Relaxed structures from a DFT study of Al(CH3CH(CH2)CH3)2Cl adsorbed on Al-terminated Al3Ta(110)

They can include metastable forms and reference structures, such as a clean host or a free molecule. Learned potentials proposed many of the starting structures, and made any amorphous part.

A slab (Al89C8ClH18Ta24), relaxed in rev-vdW-DF2 with the first 64 atoms held:
140
Lattice="13.8361 0 0 -3.2695 13.4442 0 0 0 27.5" pbc="T T F"
Al 2.39 0.84 6
Al 9.308 0.84 6
Al 0.252 2.521 6
Al 7.17 2.521 6
Al 5.032 4.201 6
Al 11.95 4.201 6
Al 2.893 5.882 6
Al 9.811 5.882 6
Al 0.755 7.562 6
Al 7.673 7.562 6
Al -1.383 9.243 6
Al 5.535 9.243 6
Al 3.397 10.923 6
Al 10.315 10.923 6
Al 1.259 12.604 6
Al 8.177 12.604 6
Al 0 0 7.36
Ta 6.918 0 7.36
Al 4.78 1.681 7.36
Ta 11.698 1.681 7.36
Ta 2.642 3.361 7.36
Al 9.56 3.361 7.36
Al 0.503 5.042 7.36
Ta 7.421 5.042 7.36
Ta -1.635 6.722 7.36
Al 5.283 6.722 7.36
Ta 3.145 8.403 7.36
Al 10.063 8.403 7.36
Al 1.007 10.083 7.36
Ta 7.925 10.083 7.36
Ta -1.131 11.764 7.36
Al 5.787 11.764 7.36
Al 2.39 0.84 8.72
Al 9.308 0.84 8.72
Al 0.252 2.521 8.72
Al 7.17 2.521 8.72
Al 5.032 4.201 8.72
Al 11.95 4.201 8.72
Al 2.893 5.882 8.72
Al 9.811 5.882 8.72
Al 0.755 7.562 8.72
Al 7.673 7.562 8.72
Al -1.383 9.243 8.72
Al 5.535 9.243 8.72
Al 3.397 10.923 8.72
Al 10.315 10.923 8.72
Al 1.259 12.604 8.72
Al 8.177 12.604 8.72
Ta 0 0 10.079
Al 6.918 0 10.079
Ta 4.78 1.681 10.079
Al 11.698 1.681 10.079
Al 2.642 3.361 10.079
Ta 9.56 3.361 10.079
Ta 0.503 5.042 10.079
Al 7.421 5.042 10.079
Al -1.635 6.722 10.079
Ta 5.283 6.722 10.079
Al 3.145 8.403 10.079
Ta 10.063 8.403 10.079
Ta 1.007 10.083 10.079
Al 7.925 10.083 10.079
Al -1.131 11.764 10.079
Ta 5.787 11.764 10.079
Al 2.388 0.842 11.414
Al 9.312 0.84 11.388
Al 0.248 2.515 11.414
Al 7.171 2.52 11.41
Al 5.029 4.2 11.416
Al 11.948 4.2 11.416
Al 2.897 5.883 11.416
Al 9.815 5.88 11.405
Al 0.757 7.563 11.414
Al 7.677 7.566 11.386
Al -1.38 9.241 11.41
Al 5.537 9.247 11.43
Al 3.401 10.923 11.401
Al 10.31 10.921 11.383
Al 1.259 12.605 11.41
Al 8.172 12.598 11.485
Ta 6.918 0.004 12.787
Ta 11.677 1.678 12.784
Ta 2.637 3.362 12.791
Ta 7.421 5.042 12.789
Ta -1.625 6.716 12.783
Ta 3.149 8.418 12.795
Ta 7.944 10.06 12.838
Ta -1.128 11.767 12.785
Al 4.775 1.684 13.002
Al 9.557 3.373 12.99
Al 0.505 5.04 13.01
Al 5.284 6.737 13.029
Al 10.096 8.384 12.958
Al 1.004 10.087 12.997
Al 5.807 11.77 12.997
Al 10.535 13.431 13.034
Al 2.382 0.845 14.049
Al 9.287 0.88 13.996
Al 9.835 5.865 14.04
Al 7.693 7.522 13.983
Al -1.361 9.226 14.048
Al 3.367 10.942 14.022
Al 10.37 10.915 13.981
Al 0.241 2.515 14.051
Al 7.156 2.531 14.051
Al 5.023 4.205 14.055
Al 11.951 4.182 14.054
Al 2.895 5.889 14.056
Al 0.769 7.566 14.053
Al 5.49 9.252 14.149
Al 1.251 12.614 14.051
Al 8.175 12.646 14.323
Al 8.008 10.084 15.548
H 10.167 7.966 16.012
H 10.581 13.236 16.21
H 11.844 1.301 16.293
C 7.85 12.711 16.372
Cl 5.887 9.677 16.495
H 6.762 12.91 16.452
H 10.122 10.408 16.912
C 11.909 0.442 16.991
H 7.931 7.253 16.967
C 9.887 8.254 17.049
C 9.297 9.673 17.014
H 8.011 11.848 17.05
C 13.387 0.095 17.165
H 9.259 6.212 17.529
H -1.907 8.89 17.497
H 0.118 0.955 17.556
C 8.862 7.239 17.56
H 11.607 7.179 17.875
C 11.17 8.19 17.884
H 10.243 12.704 17.875
H 8.824 9.901 17.99
H 10.24 1.18 18.194
C 11.292 0.881 18.323
H 8.585 7.466 18.603
H 11.839 1.736 18.752
H 10.964 8.465 18.931
H 11.32 0.058 19.056

A slab (Al89C8ClH18Ta24), relaxed in rev-vdW-DF2 with the first 64 atoms held:
140
Lattice="13.8361 0 0 -3.2695 13.4442 0 0 0 27.5" pbc="T T F"
Al 2.39 0.84 6
Al 9.308 0.84 6
Al 0.252 2.521 6
Al 7.17 2.521 6
Al 5.032 4.201 6
Al 11.95 4.201 6
Al 2.893 5.882 6
Al 9.811 5.882 6
Al 0.755 7.562 6
Al 7.673 7.562 6
Al -1.383 9.243 6
Al 5.535 9.243 6
Al 3.397 10.923 6
Al 10.315 10.923 6
Al 1.259 12.604 6
Al 8.177 12.604 6
Al 0 0 7.36
Ta 6.918 0 7.36
Al 4.78 1.681 7.36
Ta 11.698 1.681 7.36
Ta 2.642 3.361 7.36
Al 9.56 3.361 7.36
Al 0.503 5.042 7.36
Ta 7.421 5.042 7.36
Ta -1.635 6.722 7.36
Al 5.283 6.722 7.36
Ta 3.145 8.403 7.36
Al 10.063 8.403 7.36
Al 1.007 10.083 7.36
Ta 7.925 10.083 7.36
Ta -1.131 11.764 7.36
Al 5.787 11.764 7.36
Al 2.39 0.84 8.72
Al 9.308 0.84 8.72
Al 0.252 2.521 8.72
Al 7.17 2.521 8.72
Al 5.032 4.201 8.72
Al 11.95 4.201 8.72
Al 2.893 5.882 8.72
Al 9.811 5.882 8.72
Al 0.755 7.562 8.72
Al 7.673 7.562 8.72
Al -1.383 9.243 8.72
Al 5.535 9.243 8.72
Al 3.397 10.923 8.72
Al 10.315 10.923 8.72
Al 1.259 12.604 8.72
Al 8.177 12.604 8.72
Ta 0 0 10.079
Al 6.918 0 10.079
Ta 4.78 1.681 10.079
Al 11.698 1.681 10.079
Al 2.642 3.361 10.079
Ta 9.56 3.361 10.079
Ta 0.503 5.042 10.079
Al 7.421 5.042 10.079
Al -1.635 6.722 10.079
Ta 5.283 6.722 10.079
Al 3.145 8.403 10.079
Ta 10.063 8.403 10.079
Ta 1.007 10.083 10.079
Al 7.925 10.083 10.079
Al -1.131 11.764 10.079
Ta 5.787 11.764 10.079
Al 2.391 0.838 11.404
Al 9.311 0.846 11.432
Al 0.247 2.517 11.378
Al 7.171 2.52 11.393
Al 5.031 4.202 11.41
Al 11.947 4.198 11.447
Al 2.892 5.885 11.417
Al 9.815 5.883 11.397
Al 0.752 7.558 11.417
Al 7.672 7.564 11.411
Al -1.385 9.242 11.414
Al 5.534 9.245 11.416
Al 3.402 10.926 11.417
Al 10.316 10.922 11.413
Al 1.26 12.606 11.415
Al 8.178 12.608 11.397
Ta 6.926 0.02 12.793
Ta 11.713 1.671 12.835
Ta 2.641 3.361 12.786
Ta 7.417 5.046 12.784
Ta 12.185 6.718 12.795
Ta 3.142 8.405 12.793
Ta 7.923 10.085 12.795
Ta -1.123 11.757 12.783
Al 4.775 1.683 12.993
Al 9.56 3.359 12.985
Al 0.48 5.032 13.032
Al 5.277 6.725 13.002
Al 10.06 8.41 13.001
Al 1.011 10.084 13.011
Al 5.794 11.785 13.037
Al -3.251 13.419 12.963
Al 2.415 0.819 14.034
Al 0.301 2.501 13.962
Al 7.132 2.539 14.012
Al 9.791 5.901 14.013
Al 7.661 7.566 14.049
Al 8.204 12.592 14.013
Al 5.021 4.212 14.052
Al 2.887 5.886 14.055
Al 0.749 7.557 14.058
Al -1.382 9.232 14.052
Al 5.528 9.248 14.054
Al 3.401 10.936 14.055
Al 10.331 10.917 14.054
Al 1.276 12.608 14.054
Al 9.285 0.857 14.15
Al 11.921 4.22 14.202
Al 11.703 1.969 15.659
H 0.444 0.134 15.966
H 12.4 4.974 16.129
Cl 9.45 1.509 16.425
C 12.088 3.959 16.474
H 9.324 4.47 16.505
H -0.783 3.561 16.846
H 0.989 2.388 16.919
H 10.175 5.997 16.902
H 8.621 13.281 16.931
C 0.153 0.353 17.017
C 12.506 0.754 17.032
C 9.902 4.995 17.282
H 10.348 11.685 17.435
H 2.119 1.167 17.527
C 1.06 1.474 17.531
C 11.154 4.217 17.682
H -1.814 12.201 17.761
C -2.869 12.513 17.816
H 12.243 1.153 18.034
H 10.829 3.244 18.093
H 9.234 5.145 18.144
H 12.258 5.94 18.432
H 0.792 1.742 18.567
C 11.916 4.954 18.789
H 10.708 12.662 18.878
H -1.034 4.386 19.11
H 11.277 5.116 19.671

A slab (Al89C8ClH18Ta24), relaxed in rev-vdW-DF2 with the first 64 atoms held:
140
Lattice="13.8361 0 0 -3.2695 13.4442 0 0 0 27.5" pbc="T T F"
Al 2.39 0.84 6
Al 9.308 0.84 6
Al 0.252 2.521 6
Al 7.17 2.521 6
Al 5.032 4.201 6
Al 11.95 4.201 6
Al 2.893 5.882 6
Al 9.811 5.882 6
Al 0.755 7.562 6
Al 7.673 7.562 6
Al -1.383 9.243 6
Al 5.535 9.243 6
Al 3.397 10.923 6
Al 10.315 10.923 6
Al 1.259 12.604 6
Al 8.177 12.604 6
Al 0 0 7.36
Ta 6.918 0 7.36
Al 4.78 1.681 7.36
Ta 11.698 1.681 7.36
Ta 2.642 3.361 7.36
Al 9.56 3.361 7.36
Al 0.503 5.042 7.36
Ta 7.421 5.042 7.36
Ta -1.635 6.722 7.36
Al 5.283 6.722 7.36
Ta 3.145 8.403 7.36
Al 10.063 8.403 7.36
Al 1.007 10.083 7.36
Ta 7.925 10.083 7.36
Ta -1.131 11.764 7.36
Al 5.787 11.764 7.36
Al 2.39 0.84 8.72
Al 9.308 0.84 8.72
Al 0.252 2.521 8.72
Al 7.17 2.521 8.72
Al 5.032 4.201 8.72
Al 11.95 4.201 8.72
Al 2.893 5.882 8.72
Al 9.811 5.882 8.72
Al 0.755 7.562 8.72
Al 7.673 7.562 8.72
Al -1.383 9.243 8.72
Al 5.535 9.243 8.72
Al 3.397 10.923 8.72
Al 10.315 10.923 8.72
Al 1.259 12.604 8.72
Al 8.177 12.604 8.72
Ta 0 0 10.079
Al 6.918 0 10.079
Ta 4.78 1.681 10.079
Al 11.698 1.681 10.079
Al 2.642 3.361 10.079
Ta 9.56 3.361 10.079
Ta 0.503 5.042 10.079
Al 7.421 5.042 10.079
Al -1.635 6.722 10.079
Ta 5.283 6.722 10.079
Al 3.145 8.403 10.079
Ta 10.063 8.403 10.079
Ta 1.007 10.083 10.079
Al 7.925 10.083 10.079
Al -1.131 11.764 10.079
Ta 5.787 11.764 10.079
Al 2.391 0.836 11.39
Al 9.304 0.837 11.387
Al 0.253 2.52 11.41
Al 7.167 2.518 11.429
Al 5.033 4.197 11.4
Al 11.951 4.204 11.416
Al 2.892 5.881 11.41
Al 9.811 5.879 11.416
Al 0.753 7.564 11.414
Al 7.673 7.561 11.414
Al -1.379 9.248 11.414
Al 5.537 9.241 11.41
Al 3.397 10.929 11.381
Al 10.316 10.925 11.416
Al 8.178 12.6 11.411
Al 1.262 12.608 11.49
Ta 11.7 1.684 12.787
Ta 2.638 3.36 12.787
Ta 7.407 5.034 12.796
Ta -1.637 6.727 12.791
Ta 3.143 8.399 12.784
Ta 7.931 10.075 12.788
Ta -1.137 11.784 12.784
Ta 3.678 13.433 12.822
Al 13.823 -0.001 12.993
Al 4.777 1.654 12.998
Al 9.546 3.358 13.027
Al 0.5 5.046 13.001
Al 5.278 6.723 12.997
Al 10.065 8.402 13.011
Al 1.012 10.121 13.033
Al 5.812 11.739 12.957
Al 2.35 0.847 14.001
Al 9.366 0.834 13.983
Al 5.005 4.224 14.022
Al 0.75 7.57 14.048
Al 5.554 9.225 14.049
Al 3.415 10.874 13.978
Al 0.242 2.532 14.05
Al 7.147 2.559 14.145
Al 11.946 4.21 14.054
Al 2.882 5.887 14.051
Al 9.805 5.878 14.056
Al 7.672 7.546 14.053
Al -1.379 9.256 14.05
Al 10.334 10.928 14.053
Al 8.195 12.584 14.054
Al 1.224 12.595 14.345
Al 3.797 13.351 15.51
H 1.189 10.082 16.191
H -0.726 11.701 16.372
H 5.448 11.662 16.444
C 1.1 12.853 16.389
H 3.945 0.426 16.504
Cl 6.802 2.044 16.48
C 4.617 12.217 16.928
C 0.155 11.82 17.035
H 2.017 12.874 17.015
H 9.498 1.043 17.158
C 0.827 10.453 17.166
H 3.87 11.446 17.197
H 7.21 13.048 17.531
H 0.133 9.703 17.576
H 1.697 10.509 17.843
C 9.679 0.261 17.914
C 5.149 12.889 18.207
H -0.88 13.267 18.304
C -0.351 12.306 18.397
H 7.646 0.137 18.594
H 10.057 0.759 18.82
H -1.044 11.578 18.849
H 6.192 11.129 18.953
H 0.49 12.452 19.095
C 5.43 11.848 19.297
H 4.521 11.28 19.547
H 5.802 12.321 20.219

A slab (Al89C8ClH18Ta24), relaxed in rev-vdW-DF2 with the first 64 atoms held:
140
Lattice="13.8361 0 0 -3.2695 13.4442 0 0 0 27.5" pbc="T T F"
Al 2.39 0.84 6
Al 9.308 0.84 6
Al 0.252 2.521 6
Al 7.17 2.521 6
Al 5.032 4.201 6
Al 11.95 4.201 6
Al 2.893 5.882 6
Al 9.811 5.882 6
Al 0.755 7.562 6
Al 7.673 7.562 6
Al -1.383 9.243 6
Al 5.535 9.243 6
Al 3.397 10.923 6
Al 10.315 10.923 6
Al 1.259 12.604 6
Al 8.177 12.604 6
Al 0 0 7.36
Ta 6.918 0 7.36
Al 4.78 1.681 7.36
Ta 11.698 1.681 7.36
Ta 2.642 3.361 7.36
Al 9.56 3.361 7.36
Al 0.503 5.042 7.36
Ta 7.421 5.042 7.36
Ta -1.635 6.722 7.36
Al 5.283 6.722 7.36
Ta 3.145 8.403 7.36
Al 10.063 8.403 7.36
Al 1.007 10.083 7.36
Ta 7.925 10.083 7.36
Ta -1.131 11.764 7.36
Al 5.787 11.764 7.36
Al 2.39 0.84 8.72
Al 9.308 0.84 8.72
Al 0.252 2.521 8.72
Al 7.17 2.521 8.72
Al 5.032 4.201 8.72
Al 11.95 4.201 8.72
Al 2.893 5.882 8.72
Al 9.811 5.882 8.72
Al 0.755 7.562 8.72
Al 7.673 7.562 8.72
Al -1.383 9.243 8.72
Al 5.535 9.243 8.72
Al 3.397 10.923 8.72
Al 10.315 10.923 8.72
Al 1.259 12.604 8.72
Al 8.177 12.604 8.72
Ta 0 0 10.079
Al 6.918 0 10.079
Ta 4.78 1.681 10.079
Al 11.698 1.681 10.079
Al 2.642 3.361 10.079
Ta 9.56 3.361 10.079
Ta 0.503 5.042 10.079
Al 7.421 5.042 10.079
Al -1.635 6.722 10.079
Ta 5.283 6.722 10.079
Al 3.145 8.403 10.079
Ta 10.063 8.403 10.079
Ta 1.007 10.083 10.079
Al 7.925 10.083 10.079
Al -1.131 11.764 10.079
Ta 5.787 11.764 10.079
Al 2.388 0.836 11.38
Al 9.305 0.834 11.395
Al 0.251 2.52 11.412
Al 7.164 2.515 11.392
Al 5.028 4.196 11.414
Al 11.951 4.205 11.416
Al 2.893 5.882 11.41
Al 9.815 5.885 11.416
Al 0.755 7.569 11.416
Al 7.674 7.561 11.412
Al -1.378 9.247 11.416
Al 5.534 9.241 11.392
Al 3.4 10.929 11.414
Al 10.314 10.925 11.412
Al 8.173 12.601 11.417
Al 1.264 12.608 11.459
Ta 11.692 1.68 12.789
Ta 2.632 3.364 12.782
Ta 7.425 5.038 12.791
Ta -1.629 6.73 12.795
Ta 3.162 8.405 12.78
Ta 7.931 10.077 12.787
Ta -1.135 11.782 12.779
Ta 3.647 13.435 12.864
Al 4.744 1.658 12.996
Al 9.565 3.365 13.01
Al 0.505 5.052 13.007
Al 5.284 6.702 12.993
Al 10.073 8.408 13.008
Al 1.034 10.126 13.036
Al 5.787 11.733 12.984
Al 10.543 13.437 12.992
Al 9.328 0.833 14.013
Al 2.325 0.86 13.983
Al 0.232 2.534 14.048
Al 7.151 2.552 13.997
Al 5.571 9.19 14.009
Al 5.012 4.204 14.052
Al 11.947 4.208 14.057
Al 2.895 5.894 14.05
Al 9.821 5.883 14.056
Al 7.689 7.55 14.051
Al 0.768 7.577 14.052
Al -1.371 9.259 14.053
Al 3.439 10.847 14.108
Al 10.33 10.928 14.052
Al 8.183 12.591 14.059
Al 1.17 12.621 14.243
Al 3.36 13.296 15.623
H 9.136 1.508 16.138
H 2.463 0.263 16.169
H 4.244 2.063 16.301
Cl 3.863 11.092 16.44
H 0.77 11.667 16.423
C 1.116 12.722 16.393
C 3.279 0.202 16.932
H 6.709 1.984 17.004
C 7.255 1.027 17.114
H 6.144 12.666 17.129
C 8.762 1.315 17.184
C 3.773 1.623 17.196
H 1.9 12.708 17.176
H 2.941 2.282 17.487
H 8.553 3.465 17.504
C 9.565 0.134 17.726
H 10.643 0.362 17.734
C 9.074 2.604 17.95
H 10.155 2.817 17.949
H 4.513 1.63 18.012
H -1.074 12.056 17.967
H 6.924 0.605 18.083
C -0.652 13.05 18.179
H 1.805 0.253 18.545
H 5.988 13.352 18.761
H 8.744 2.513 18.998
H 0.086 12.939 18.99
